Relaxed structures from a DFT study of Cu substituting for Ru at the coincidence interface of RuAl(110) with Ti-terminated TiN(111)

They can include metastable forms and reference structures, such as a clean host or a free molecule. Learned potentials proposed many of the starting structures, and made any amorphous part.

A periodic cell (Al78CuN63Ru77Ti84), relaxed in r2SCAN with the first 68 atoms held:
303
Lattice="-2.9827 8.4365 0 -17.8964 -4.2182 0 0.049 0.2962 22.4024" pbc="T T T"
N -12.57 -0.913 18.349
N -15.535 -0.338 18.343
N -14.607 4.693 18.337
N -14.542 -3.151 18.364
N -17.485 -2.55 18.403
N -9.612 -1.518 18.416
N -18.515 0.248 18.357
N -7.617 0.705 18.439
N -10.617 1.309 18.4
N -13.598 1.882 18.378
N -16.556 2.457 18.387
N -19.497 3.048 18.406
N -8.658 3.514 18.415
N -11.647 4.104 18.364
N -3.623 5.074 18.389
N -6.622 5.694 18.447
N -4.571 7.875 18.431
N -4.587 0.071 18.464
N -2.596 2.283 18.455
N -5.631 2.909 18.454
N -9.627 6.313 18.472
Ti -12.896 -2.577 19.523
Ti -15.791 -1.997 19.533
Ti -11.995 2.434 19.497
Ti -0.883 2.808 19.515
Ti -14.958 3.036 19.514
Ti -12.997 5.222 19.54
Ti -4.922 6.165 19.546
Ti -7.98 -0.923 19.558
Ti -10.929 -0.317 19.562
Ti -13.887 0.222 19.587
Ti -2.849 0.608 19.623
Ti -16.855 0.752 19.596
Ti -5.904 1.201 19.615
Ti -8.972 1.828 19.593
Ti -3.946 3.429 19.582
Ti -17.883 3.623 19.553
Ti -7.011 4.033 19.61
Ti -10.038 4.619 19.611
Ti -1.94 5.539 19.564
Ti -7.95 6.827 19.589
Ti -2.895 8.449 19.572
Ru -15.34 4.634 21.64
Ru -18.453 4.808 21.649
Ru -12.335 0.42 21.672
Ru -9.36 0.365 21.673
Ru -15.378 0.53 21.69
Ru -18.414 0.641 21.697
Ru -0.652 0.641 21.748
Ru -12.19 4.625 21.726
Ru -3.452 4.836 21.716
Ru -6.486 0.363 21.788
Ru -9.165 4.659 21.817
Ru -6.302 4.822 21.774
Al -10.859 -1.746 21.929
Al -13.932 -1.593 21.899
Al -17.003 -1.483 21.92
Ru -3.638 0.549 21.852
Al -13.752 2.548 21.922
Al -10.732 2.527 21.921
Al -16.845 2.63 21.941
Al -7.798 2.546 21.99
Al -4.996 2.647 22.024
Al -2.088 2.718 21.974
Al -19.919 2.755 21.967
Al -10.791 6.669 22.092
Al -4.99 6.977 22.1
Al -7.888 6.814 22.215
Al -16.95 -3.951 1.535
Ru -15.444 -1.879 1.534
Ru -12.423 -1.934 1.526
Al -16.933 0.246 1.508
Al -13.907 0.188 1.493
Al -10.903 0.158 1.513
Ru -15.397 2.308 1.542
Al -16.915 4.435 1.489
Al -13.892 4.382 1.495
Al -2.028 4.484 1.544
Ru -9.427 -1.957 1.604
Ru -18.441 -1.84 1.588
Al -7.953 0.175 1.61
Al -2.042 0.269 1.626
Ru -12.383 2.272 1.555
Ru -9.413 2.278 1.598
Ru -6.46 2.307 1.647
Ru -18.423 2.363 1.561
Ru -3.507 2.354 1.633
Al -10.881 4.366 1.596
Al -4.958 4.452 1.612
Ru -3.505 6.601 1.638
Al -5.016 0.217 1.681
Al -7.9 4.403 1.66
Ru -9.438 6.494 1.732
Ru -6.458 6.567 1.74
Al -13.918 -1.902 3.646
Ru -18.416 0.225 3.648
Ru -15.419 0.208 3.608
Ru -12.416 0.197 3.615
Ru -18.397 4.439 3.636
Ru -15.41 4.419 3.62
Ru -12.439 4.409 3.645
Al -16.914 -1.889 3.679
Al -10.933 -1.907 3.685
Ru -9.439 0.2 3.682
Ru -0.502 0.233 3.695
Al -19.889 2.337 3.724
Al -16.912 2.323 3.661
Al -13.914 2.306 3.659
Al -10.92 2.31 3.708
Al -2.006 2.331 3.743
Ru -9.436 4.415 3.731
Ru -6.436 4.435 3.731
Ru -3.481 4.446 3.71
Ru -6.472 0.201 3.755
Ru -3.489 0.223 3.754
Al -7.948 2.315 3.766
Al -4.975 2.322 3.78
Al -10.948 6.527 3.784
Al -7.957 6.538 3.841
Al -4.956 6.555 3.81
Al -16.916 0.197 5.708
Al -13.92 0.21 5.678
Al -10.926 0.23 5.736
Al -16.894 4.422 5.74
Al -10.991 4.437 5.744
Ru -18.385 -1.921 5.819
Ru -15.402 -1.913 5.76
Ru -12.42 -1.893 5.767
Ru -9.452 -1.881 5.839
Al -7.956 0.223 5.837
Al -1.977 0.202 5.834
Ru -18.392 2.301 5.804
Ru -15.423 2.314 5.762
Ru -12.437 2.334 5.778
Al -19.867 4.416 5.777
Al -13.918 4.435 5.751
Al -7.922 4.437 5.794
Al -1.99 4.41 5.798
Al -4.977 0.205 5.871
Ru -6.464 2.329 5.894
Ru -3.477 2.308 5.881
Ru -9.45 2.377 5.878
Al -4.968 4.425 5.851
Ru -9.459 6.504 5.939
Ru -6.456 6.538 5.904
Ru -3.459 6.524 5.87
Al -13.877 -1.922 7.838
Ru -15.417 0.176 7.774
Ru -12.441 0.233 7.788
Al -13.965 2.337 7.844
Al -16.849 -1.96 7.892
Al -10.926 -1.868 7.909
Ru -18.372 0.151 7.879
Ru -0.452 0.153 7.927
Ru -9.476 0.296 7.912
Al -16.904 2.295 7.892
Al -11.028 2.338 7.906
Ru -18.36 4.39 7.885
Ru -15.391 4.433 7.873
Ru -12.386 4.471 7.919
Cu -9.504 4.473 7.913
Ru -6.461 0.226 7.994
Ru -3.442 0.211 7.982
Al -19.849 2.262 7.971
Al -7.948 2.325 7.996
Al -4.974 2.317 8.022
Al -1.94 2.276 7.977
Ru -6.542 4.448 7.973
Ru -3.472 4.389 7.959
Al -4.953 6.507 8.003
Al -11.005 6.641 8.002
Al -7.934 6.602 8.018
Al -13.94 0.221 9.703
Al -16.833 0.065 9.819
Al -11.017 0.391 9.835
Al -19.743 4.323 9.942
Al -1.914 4.295 9.947
Al -16.82 4.392 9.891
Al -14.01 4.497 9.92
Al -1.843 0.096 9.998
Al -4.917 0.211 10.023
Al -7.992 0.359 9.978
Al -5.01 4.419 9.97
Al -8.069 4.513 10.012
Ru -15.201 -1.951 10.069
Ru -12.344 -1.756 10.132
Ru -15.515 2.219 10.14
Ru -12.652 2.377 10.087
Ru -9.61 2.481 10.131
Al -11.14 4.526 10.057
Ru -18.195 -2.03 10.168
Ru -9.478 -1.74 10.228
Ru -18.374 2.207 10.199
Ru -3.424 6.4 10.217
Ru -6.463 6.524 10.217
Ru -9.5 6.606 10.212
Ru -3.381 2.248 10.266
Ru -6.506 2.409 10.264
Ti -12.962 -2.581 12.298
Ti -16.01 -1.987 12.292
Ti -7.926 -1.071 12.337
Ti -13.895 0.23 12.326
Ti -8.851 1.824 12.348
Ti -11.806 2.437 12.306
Ti -1.047 2.825 12.342
Ti -14.833 3.025 12.305
Ti -17.898 3.631 12.331
Ti -12.875 5.226 12.334
Ti -2.004 5.737 12.348
Ti -4.984 6.305 12.32
Ti -7.955 6.833 12.324
Ti -10.887 -0.468 12.366
Ti -3.066 0.616 12.379
Ti -16.921 0.894 12.367
Ti -5.957 1.211 12.397
Ti -3.955 3.435 12.36
Ti -6.879 4.021 12.408
Ti -9.841 4.618 12.423
Ti -3.061 8.468 12.4
N -12.216 0.741 13.444
N -16.263 -3.662 13.461
N -11.244 -2.086 13.482
N -14.273 -1.449 13.454
N -17.27 -0.817 13.485
N -9.244 0.132 13.491
N -1.373 1.17 13.511
N -15.219 1.363 13.468
N -18.218 1.983 13.526
N -10.192 2.947 13.539
N -13.181 3.539 13.495
N -2.341 4.009 13.508
N -16.212 4.148 13.46
N -5.283 4.6 13.528
N -8.239 5.173 13.536
N -11.221 5.745 13.513
N -6.287 -0.467 13.551
N -4.312 1.771 13.55
N -7.24 2.36 13.569
N -3.326 6.809 13.558
N -6.306 7.394 13.569
Ti -14.591 -3.134 14.643
Ti -17.567 -2.519 14.687
Ti -9.572 -1.546 14.7
Ti -12.577 -0.931 14.677
Ti -15.577 -0.32 14.669
Ti -18.571 0.303 14.702
Ti -7.619 0.675 14.733
Ti -10.571 1.274 14.686
Ti -13.543 1.864 14.655
Ti -2.648 2.297 14.72
Ti -16.537 2.492 14.677
Ti -19.528 3.116 14.707
Ti -11.565 4.093 14.725
Ti -14.57 4.7 14.675
Ti -3.644 5.134 14.716
Ti -6.619 5.711 14.725
Ti -9.579 6.298 14.728
Ti -4.635 7.933 14.748
Ti -4.645 0.086 14.769
Ti -5.609 2.896 14.759
Ti -8.574 3.494 14.759
N -12.908 -2.606 15.909
N -15.886 -2.003 15.923
N -10.922 -0.391 15.933
N -13.904 0.207 15.91
N -16.883 0.808 15.927
N -11.912 2.413 15.932
N -14.896 3.013 15.915
N -17.876 3.626 15.932
N -12.91 5.235 15.937
N -7.934 -0.99 15.977
N -2.973 0.624 15.992
N -5.952 1.225 16.004
N -8.93 1.819 15.973
N -0.979 2.823 15.955
N -3.966 3.431 15.983
N -6.945 4.042 15.998
N -9.925 4.641 15.978
N -1.972 5.638 15.957
N -4.959 6.25 15.988
N -7.937 6.849 16.003
N -2.966 8.452 15.96
Ti -14.214 -1.466 17.145
Ti -13.266 3.557 17.149
Ti -11.241 -2.057 17.171
Ti -17.207 -0.875 17.168
Ti -6.283 -0.45 17.239
Ti -9.281 0.164 17.213
Ti -12.261 0.759 17.183
Ti -1.291 1.14 17.228
Ti -15.222 1.345 17.19
Ti -18.198 1.922 17.198
Ti -7.271 2.355 17.239
Ti -10.273 2.962 17.19
Ti -2.314 3.941 17.207
Ti -16.231 4.162 17.155
Ti -5.305 4.565 17.237
Ti -19.195 4.759 17.193
Ti -11.269 5.78 17.223
Ti -3.27 6.755 17.213
Ti -6.266 7.378 17.246
Ti -4.269 1.754 17.27
Ti -8.297 5.192 17.256

A periodic cell (Al78CuN63Ru77Ti84), relaxed in r2SCAN with the first 68 atoms held:
303
Lattice="-2.9827 8.4365 0 -17.8964 -4.2182 0 0.049 0.2962 22.4024" pbc="T T T"
N -12.57 -0.913 18.349
N -15.535 -0.338 18.343
N -14.607 4.693 18.337
N -14.542 -3.151 18.364
N -17.485 -2.55 18.403
N -9.612 -1.518 18.416
N -18.515 0.248 18.357
N -7.617 0.705 18.439
N -10.617 1.309 18.4
N -13.598 1.882 18.378
N -16.556 2.457 18.387
N -19.497 3.048 18.406
N -8.658 3.514 18.415
N -11.647 4.104 18.364
N -3.623 5.074 18.389
N -6.622 5.694 18.447
N -4.571 7.875 18.431
N -4.587 0.071 18.464
N -2.596 2.283 18.455
N -5.631 2.909 18.454
N -9.627 6.313 18.472
Ti -12.896 -2.577 19.523
Ti -15.791 -1.997 19.533
Ti -11.995 2.434 19.497
Ti -0.883 2.808 19.515
Ti -14.958 3.036 19.514
Ti -12.997 5.222 19.54
Ti -4.922 6.165 19.546
Ti -7.98 -0.923 19.558
Ti -10.929 -0.317 19.562
Ti -13.887 0.222 19.587
Ti -2.849 0.608 19.623
Ti -16.855 0.752 19.596
Ti -5.904 1.201 19.615
Ti -8.972 1.828 19.593
Ti -3.946 3.429 19.582
Ti -17.883 3.623 19.553
Ti -7.011 4.033 19.61
Ti -10.038 4.619 19.611
Ti -1.94 5.539 19.564
Ti -7.95 6.827 19.589
Ti -2.895 8.449 19.572
Ru -15.34 4.634 21.64
Ru -18.453 4.808 21.649
Ru -12.335 0.42 21.672
Ru -9.36 0.365 21.673
Ru -15.378 0.53 21.69
Ru -18.414 0.641 21.697
Ru -0.652 0.641 21.748
Ru -12.19 4.625 21.726
Ru -3.452 4.836 21.716
Ru -6.486 0.363 21.788
Ru -9.165 4.659 21.817
Ru -6.302 4.822 21.774
Al -10.859 -1.746 21.929
Al -13.932 -1.593 21.899
Al -17.003 -1.483 21.92
Ru -3.638 0.549 21.852
Al -13.752 2.548 21.922
Al -10.732 2.527 21.921
Al -16.845 2.63 21.941
Al -7.798 2.546 21.99
Al -4.996 2.647 22.024
Al -2.088 2.718 21.974
Al -19.919 2.755 21.967
Al -10.791 6.669 22.092
Al -4.99 6.977 22.1
Al -7.888 6.814 22.215
Al -16.957 -3.95 1.533
Ru -15.449 -1.878 1.533
Ru -12.426 -1.934 1.524
Al -16.944 0.249 1.498
Al -13.909 0.19 1.49
Al -10.911 0.156 1.509
Ru -15.401 2.313 1.544
Al -16.915 4.437 1.493
Al -13.891 4.382 1.511
Al -2.034 4.485 1.543
Ru -9.43 -1.965 1.605
Ru -18.447 -1.84 1.586
Al -7.955 0.174 1.594
Al -2.049 0.27 1.623
Ru -12.387 2.274 1.554
Ru -9.418 2.279 1.6
Ru -6.465 2.313 1.645
Ru -18.429 2.365 1.56
Ru -3.513 2.356 1.633
Al -10.891 4.366 1.604
Al -4.969 4.453 1.623
Ru -3.511 6.6 1.639
Al -5.018 0.22 1.678
Al -7.906 4.406 1.665
Ru -9.442 6.493 1.736
Ru -6.463 6.567 1.74
Al -13.925 -1.902 3.646
Ru -18.424 0.227 3.644
Ru -15.439 0.21 3.587
Ru -12.424 0.197 3.617
Ru -18.408 4.441 3.63
Ru -15.415 4.424 3.627
Al -16.927 -1.891 3.677
Al -10.941 -1.913 3.688
Ru -9.435 0.195 3.659
Ru -6.48 0.204 3.748
Ru -0.517 0.231 3.692
Al -19.898 2.338 3.722
Al -16.919 2.33 3.663
Al -13.922 2.31 3.663
Al -10.932 2.306 3.71
Al -2.014 2.333 3.74
Ru -12.436 4.404 3.675
Ru -9.447 4.415 3.735
Ru -3.491 4.447 3.711
Ru -3.499 0.224 3.755
Al -7.957 2.317 3.764
Al -4.984 2.326 3.779
Ru -6.458 4.434 3.754
Al -10.961 6.52 3.784
Al -7.962 6.538 3.839
Al -4.969 6.551 3.81
Al -13.962 0.21 5.623
Al -16.922 0.201 5.702
Al -10.914 0.223 5.685
Al -16.909 4.429 5.733
Ru -18.4 -1.919 5.817
Ru -15.417 -1.908 5.755
Ru -12.431 -1.859 5.797
Ru -9.47 -1.882 5.844
Al -7.977 0.224 5.829
Al -1.99 0.202 5.837
Ru -18.405 2.305 5.803
Ru -15.434 2.318 5.765
Ru -12.452 2.293 5.819
Ru -9.465 2.339 5.847
Al -19.884 4.419 5.766
Al -13.938 4.434 5.762
Al -10.973 4.435 5.811
Al -1.994 4.412 5.796
Al -4.989 0.214 5.875
Ru -6.476 2.329 5.894
Ru -3.488 2.309 5.878
Al -7.975 4.438 5.852
Al -4.973 4.425 5.856
Ru -6.469 6.538 5.907
Ru -3.472 6.525 5.868
Ru -9.474 6.551 5.901
Cu -12.449 0.251 7.72
Al -13.93 -1.94 7.827
Ru -15.375 0.192 7.767
Al -16.859 -1.951 7.884
Al -10.934 -1.906 7.919
Ru -18.367 0.15 7.877
Ru -0.466 0.152 7.924
Ru -9.547 0.267 7.903
Al -16.92 2.296 7.887
Al -14.012 2.391 7.857
Al -10.98 2.416 7.913
Ru -18.393 4.382 7.875
Ru -15.44 4.46 7.878
Ru -12.474 4.451 7.93
Ru -6.505 0.248 7.991
Ru -3.466 0.194 7.983
Al -19.863 2.254 7.969
Al -4.98 2.311 8.024
Al -1.951 2.266 7.977
Al -8.015 2.364 8.004
Ru -6.496 4.439 7.971
Ru -3.464 4.383 7.955
Ru -9.5 4.49 7.957
Al -4.958 6.502 8.007
Al -10.995 6.593 8.004
Al -7.982 6.571 8.022
Al -13.962 0.246 9.707
Al -16.835 0.078 9.808
Al -11.052 0.374 9.839
Al -19.756 4.326 9.941
Al -1.92 4.289 9.945
Al -16.866 4.394 9.887
Al -14.052 4.504 9.939
Ru -15.222 -1.933 10.047
Al -1.852 0.094 9.996
Al -4.932 0.204 10.016
Al -8.03 0.35 9.977
Al -5.006 4.412 9.973
Al -11.098 4.524 9.997
Al -8.092 4.497 9.996
Ru -12.41 -1.721 10.088
Ru -15.527 2.241 10.129
Ru -12.658 2.367 10.09
Ru -18.203 -2.026 10.162
Ru -9.518 -1.768 10.244
Ru -18.388 2.205 10.195
Ru -9.665 2.415 10.177
Ru -3.428 6.4 10.219
Ru -6.466 6.517 10.226
Ru -9.514 6.631 10.243
Ru -3.391 2.24 10.267
Ru -6.516 2.403 10.271
Ti -12.922 -2.591 12.27
Ti -15.999 -1.992 12.289
Ti -13.88 0.226 12.325
Ti -11.795 2.439 12.299
Ti -1.041 2.824 12.34
Ti -14.822 3.019 12.312
Ti -17.885 3.622 12.331
Ti -12.855 5.233 12.33
Ti -1.998 5.735 12.347
Ti -4.981 6.303 12.319
Ti -7.947 6.834 12.328
Ti -7.916 -1.062 12.353
Ti -10.859 -0.452 12.363
Ti -3.062 0.616 12.381
Ti -16.912 0.887 12.366
Ti -5.954 1.2 12.392
Ti -8.836 1.836 12.374
Ti -3.951 3.433 12.361
Ti -6.877 4.022 12.403
Ti -9.84 4.624 12.421
Ti -3.057 8.464 12.4
N -14.255 -1.46 13.44
N -12.205 0.743 13.44
N -11.231 -2.086 13.471
N -17.262 -0.822 13.481
N -9.235 0.14 13.5
N -1.367 1.169 13.511
N -15.21 1.356 13.466
N -18.211 1.978 13.523
N -10.186 2.953 13.549
N -13.174 3.539 13.494
N -2.336 4.007 13.507
N -16.2 4.146 13.455
N -5.279 4.598 13.527
N -19.236 4.771 13.455
N -8.235 5.174 13.538
N -11.213 5.748 13.518
N -6.281 -0.467 13.565
N -4.309 1.771 13.551
N -7.227 2.364 13.578
N -3.32 6.807 13.557
N -6.301 7.394 13.572
Ti -14.581 -3.136 14.636
Ti -17.56 -2.522 14.685
Ti -9.569 -1.542 14.703
Ti -12.57 -0.934 14.667
Ti -15.569 -0.323 14.666
Ti -18.564 0.3 14.699
Ti -7.612 0.678 14.743
Ti -10.566 1.277 14.691
Ti -13.537 1.86 14.655
Ti -2.641 2.296 14.721
Ti -16.529 2.487 14.675
Ti -19.52 3.114 14.705
Ti -11.562 4.092 14.726
Ti -14.565 4.702 14.675
Ti -3.637 5.134 14.716
Ti -6.613 5.711 14.726
Ti -9.573 6.297 14.733
Ti -4.629 7.931 14.747
Ti -4.64 0.086 14.77
Ti -5.603 2.894 14.76
Ti -8.569 3.499 14.766
N -12.904 -2.606 15.904
N -15.88 -2.006 15.918
N -10.92 -0.391 15.934
N -13.899 0.204 15.906
N -16.877 0.805 15.925
N -11.911 2.413 15.933
N -14.892 3.012 15.914
N -17.87 3.625 15.929
N -12.907 5.235 15.935
N -7.931 -0.989 15.981
N -2.969 0.624 15.993
N -5.947 1.225 16.008
N -8.927 1.821 15.979
N -0.974 2.822 15.953
N -3.962 3.431 15.983
N -6.941 4.043 16
N -9.924 4.642 15.981
N -1.968 5.637 15.956
N -4.955 6.249 15.988
N -7.933 6.85 16.006
N -2.962 8.451 15.959
Ti -14.212 -1.466 17.142
Ti -13.265 3.557 17.149
Ti -11.24 -2.058 17.171
Ti -17.204 -0.876 17.166
Ti -6.281 -0.449 17.241
Ti -9.28 0.165 17.215
Ti -12.26 0.759 17.182
Ti -1.29 1.14 17.227
Ti -15.221 1.345 17.189
Ti -18.196 1.921 17.197
Ti -7.269 2.356 17.241
Ti -10.271 2.962 17.19
Ti -2.312 3.941 17.207
Ti -16.23 4.162 17.154
Ti -5.303 4.565 17.238
Ti -19.193 4.759 17.192
Ti -11.268 5.78 17.223
Ti -3.268 6.755 17.213
Ti -6.264 7.378 17.246
Ti -4.266 1.754 17.272
Ti -8.295 5.193 17.259

A periodic cell (Al78CuN63Ru77Ti84), relaxed in r2SCAN with the first 68 atoms held:
303
Lattice="-2.9827 8.4365 0 -17.8964 -4.2182 0 0.049 0.2962 22.4024" pbc="T T T"
N -12.57 -0.913 18.349
N -15.535 -0.338 18.343
N -14.607 4.693 18.337
N -14.542 -3.151 18.364
N -17.485 -2.55 18.403
N -9.612 -1.518 18.416
N -18.515 0.248 18.357
N -7.617 0.705 18.439
N -10.617 1.309 18.4
N -13.598 1.882 18.378
N -16.556 2.457 18.387
N -19.497 3.048 18.406
N -8.658 3.514 18.415
N -11.647 4.104 18.364
N -3.623 5.074 18.389
N -6.622 5.694 18.447
N -4.571 7.875 18.431
N -4.587 0.071 18.464
N -2.596 2.283 18.455
N -5.631 2.909 18.454
N -9.627 6.313 18.472
Ti -12.896 -2.577 19.523
Ti -15.791 -1.997 19.533
Ti -11.995 2.434 19.497
Ti -0.883 2.808 19.515
Ti -14.958 3.036 19.514
Ti -12.997 5.222 19.54
Ti -4.922 6.165 19.546
Ti -7.98 -0.923 19.558
Ti -10.929 -0.317 19.562
Ti -13.887 0.222 19.587
Ti -2.849 0.608 19.623
Ti -16.855 0.752 19.596
Ti -5.904 1.201 19.615
Ti -8.972 1.828 19.593
Ti -3.946 3.429 19.582
Ti -17.883 3.623 19.553
Ti -7.011 4.033 19.61
Ti -10.038 4.619 19.611
Ti -1.94 5.539 19.564
Ti -7.95 6.827 19.589
Ti -2.895 8.449 19.572
Ru -15.34 4.634 21.64
Ru -18.453 4.808 21.649
Ru -12.335 0.42 21.672
Ru -9.36 0.365 21.673
Ru -15.378 0.53 21.69
Ru -18.414 0.641 21.697
Ru -0.652 0.641 21.748
Ru -12.19 4.625 21.726
Ru -3.452 4.836 21.716
Ru -6.486 0.363 21.788
Ru -9.165 4.659 21.817
Ru -6.302 4.822 21.774
Al -10.859 -1.746 21.929
Al -13.932 -1.593 21.899
Al -17.003 -1.483 21.92
Ru -3.638 0.549 21.852
Al -13.752 2.548 21.922
Al -10.732 2.527 21.921
Al -16.845 2.63 21.941
Al -7.798 2.546 21.99
Al -4.996 2.647 22.024
Al -2.088 2.718 21.974
Al -19.919 2.755 21.967
Al -10.791 6.669 22.092
Al -4.99 6.977 22.1
Al -7.888 6.814 22.215
Al -16.956 -3.952 1.531
Ru -15.447 -1.879 1.533
Ru -12.424 -1.934 1.527
Al -16.938 0.245 1.51
Al -13.91 0.188 1.493
Al -10.908 0.157 1.51
Ru -15.398 2.308 1.542
Al -16.912 4.434 1.479
Al -13.89 4.381 1.506
Ru -9.43 -1.961 1.603
Ru -18.444 -1.84 1.585
Al -7.959 0.175 1.602
Al -2.046 0.272 1.62
Ru -12.386 2.273 1.556
Ru -9.416 2.279 1.6
Ru -6.466 2.314 1.645
Ru -18.426 2.358 1.563
Ru -3.512 2.361 1.634
Al -10.887 4.366 1.6
Al -4.965 4.455 1.627
Al -2.032 4.484 1.551
Ru -3.51 6.6 1.637
Al -5.026 0.222 1.667
Al -7.904 4.407 1.665
Ru -9.443 6.494 1.735
Ru -6.461 6.568 1.74
Al -13.924 -1.901 3.646
Ru -15.424 0.208 3.606
Ru -12.42 0.197 3.615
Ru -18.39 4.437 3.612
Ru -15.415 4.419 3.62
Al -16.922 -1.893 3.679
Al -10.939 -1.913 3.684
Ru -18.42 0.22 3.654
Ru -9.443 0.195 3.676
Ru -6.479 0.206 3.747
Ru -3.51 0.224 3.733
Ru -0.513 0.231 3.692
Al -19.895 2.336 3.727
Al -16.918 2.316 3.663
Al -13.92 2.307 3.659
Al -10.927 2.307 3.705
Al -2.012 2.332 3.744
Ru -12.433 4.406 3.668
Ru -9.445 4.414 3.735
Ru -3.488 4.451 3.719
Al -7.954 2.316 3.763
Al -4.982 2.332 3.779
Ru -6.457 4.435 3.752
Al -10.956 6.525 3.781
Al -7.961 6.536 3.838
Al -4.963 6.552 3.814
Al -16.923 0.192 5.709
Al -13.933 0.21 5.676
Al -10.932 0.225 5.735
Al -19.841 4.42 5.708
Al -16.916 4.422 5.736
Ru -18.394 -1.953 5.849
Ru -15.413 -1.912 5.759
Ru -12.429 -1.891 5.766
Ru -9.463 -1.881 5.837
Al -7.964 0.228 5.835
Al -2.022 0.207 5.778
Ru -18.402 2.302 5.807
Ru -15.433 2.316 5.763
Ru -12.447 2.335 5.778
Ru -9.46 2.344 5.846
Al -13.94 4.436 5.757
Al -10.966 4.444 5.809
Al -1.996 4.416 5.802
Al -4.974 0.217 5.868
Ru -6.472 2.332 5.894
Ru -3.485 2.312 5.88
Al -7.97 4.443 5.853
Al -4.967 4.436 5.855
Ru -6.465 6.543 5.906
Ru -9.469 6.554 5.899
Ru -3.471 6.573 5.909
Al -13.899 -1.903 7.83
Ru -15.422 0.204 7.782
Ru -12.448 0.259 7.776
Al -16.824 -1.907 7.884
Al -10.954 -1.864 7.91
Ru -18.37 0.128 7.882
Cu -0.45 0.163 7.883
Ru -9.472 0.272 7.911
Al -16.932 2.301 7.892
Al -13.986 2.357 7.851
Al -11.004 2.385 7.913
Ru -18.455 4.393 7.889
Ru -15.449 4.439 7.873
Ru -12.48 4.473 7.915
Ru -6.462 0.245 7.991
Ru -3.392 0.187 7.983
Al -19.828 2.219 7.971
Al -4.958 2.31 8.023
Al -1.992 2.31 7.97
Al -8.001 2.358 8.005
Ru -6.496 4.424 7.972
Ru -3.474 4.409 7.961
Ru -9.503 4.476 7.956
Al -4.984 6.468 8.006
Al -10.977 6.594 8.002
Al -7.969 6.559 8.017
Al -13.948 0.234 9.703
Al -16.86 0.051 9.835
Al -11.05 0.373 9.818
Al -1.921 4.285 9.942
Al -16.858 4.393 9.89
Al -14.047 4.5 9.922
Al -1.858 0.075 10.023
Al -4.904 0.201 10.014
Al -7.993 0.353 9.982
Al -19.715 4.312 10.004
Al -4.997 4.409 9.979
Al -11.105 4.519 9.992
Al -8.088 4.493 9.992
Ru -18.233 -2.088 10.111
Ru -15.227 -1.939 10.053
Ru -12.378 -1.756 10.122
Ru -15.543 2.223 10.146
Ru -12.675 2.388 10.1
Ru -9.495 -1.754 10.242
Ru -18.391 2.186 10.184
Ru -9.65 2.416 10.187
Ru -3.421 6.414 10.201
Ru -6.452 6.509 10.22
Ru -9.496 6.628 10.241
Ru -3.375 2.239 10.26
Ru -6.497 2.406 10.272
Ti -12.947 -2.584 12.298
Ti -16 -1.993 12.292
Ti -13.883 0.23 12.325
Ti -11.797 2.436 12.304
Ti -1.036 2.827 12.309
Ti -14.822 3.024 12.304
Ti -17.889 3.632 12.344
Ti -12.864 5.226 12.319
Ti -2.001 5.738 12.339
Ti -4.982 6.303 12.322
Ti -7.951 6.831 12.328
Ti -7.924 -1.066 12.351
Ti -10.871 -0.458 12.354
Ti -3.063 0.613 12.389
Ti -16.904 0.907 12.376
Ti -5.957 1.192 12.389
Ti -8.837 1.832 12.373
Ti -3.953 3.421 12.369
Ti -6.877 4.018 12.399
Ti -9.842 4.62 12.416
Ti -3.065 8.468 12.408
N -14.266 -1.451 13.448
N -12.208 0.742 13.442
N -11.236 -2.086 13.474
N -17.263 -0.814 13.466
N -9.24 0.135 13.497
N -1.37 1.176 13.508
N -15.208 1.363 13.471
N -18.216 1.984 13.523
N -10.187 2.951 13.549
N -13.177 3.54 13.499
N -2.335 4.007 13.498
N -16.204 4.148 13.462
N -5.279 4.596 13.526
N -19.243 4.773 13.466
N -8.237 5.172 13.536
N -11.219 5.745 13.514
N -6.283 -0.471 13.565
N -4.312 1.768 13.551
N -7.228 2.361 13.576
N -3.323 6.807 13.556
N -6.302 7.391 13.572
Ti -14.586 -3.133 14.644
Ti -17.564 -2.515 14.68
Ti -9.572 -1.546 14.699
Ti -12.572 -0.931 14.673
Ti -15.571 -0.321 14.668
Ti -18.568 0.3 14.691
Ti -7.612 0.675 14.742
Ti -10.567 1.274 14.69
Ti -13.54 1.862 14.656
Ti -2.638 2.298 14.717
Ti -16.532 2.493 14.681
Ti -19.526 3.114 14.707
Ti -11.563 4.093 14.724
Ti -14.566 4.7 14.673
Ti -3.638 5.134 14.713
Ti -6.613 5.707 14.724
Ti -9.576 6.295 14.732
Ti -4.631 7.932 14.749
Ti -4.64 0.085 14.771
Ti -5.605 2.893 14.759
Ti -8.571 3.498 14.765
N -12.905 -2.605 15.907
N -15.884 -2.003 15.92
N -10.92 -0.391 15.934
N -13.901 0.206 15.909
N -16.88 0.807 15.926
N -11.91 2.414 15.934
N -14.893 3.014 15.916
N -17.874 3.626 15.931
N -12.908 5.235 15.936
N -7.933 -0.99 15.98
N -2.97 0.625 15.992
N -5.948 1.224 16.007
N -8.927 1.82 15.978
N -0.975 2.824 15.952
N -3.962 3.431 15.981
N -6.943 4.042 16
N -9.924 4.641 15.98
N -1.97 5.636 15.954
N -4.955 6.249 15.986
N -7.934 6.848 16.005
N -2.964 8.453 15.959
Ti -14.213 -1.465 17.144
Ti -13.265 3.557 17.149
Ti -11.24 -2.057 17.171
Ti -17.206 -0.875 17.166
Ti -6.282 -0.45 17.241
Ti -9.281 0.164 17.213
Ti -12.26 0.759 17.183
Ti -1.291 1.14 17.226
Ti -15.221 1.345 17.189
Ti -18.197 1.921 17.197
Ti -7.269 2.355 17.24
Ti -10.272 2.962 17.19
Ti -2.312 3.941 17.206
Ti -16.231 4.162 17.156
Ti -5.303 4.565 17.237
Ti -19.194 4.759 17.193
Ti -11.267 5.78 17.223
Ti -3.27 6.755 17.214
Ti -6.265 7.378 17.246
Ti -4.267 1.754 17.272
Ti -8.296 5.193 17.258
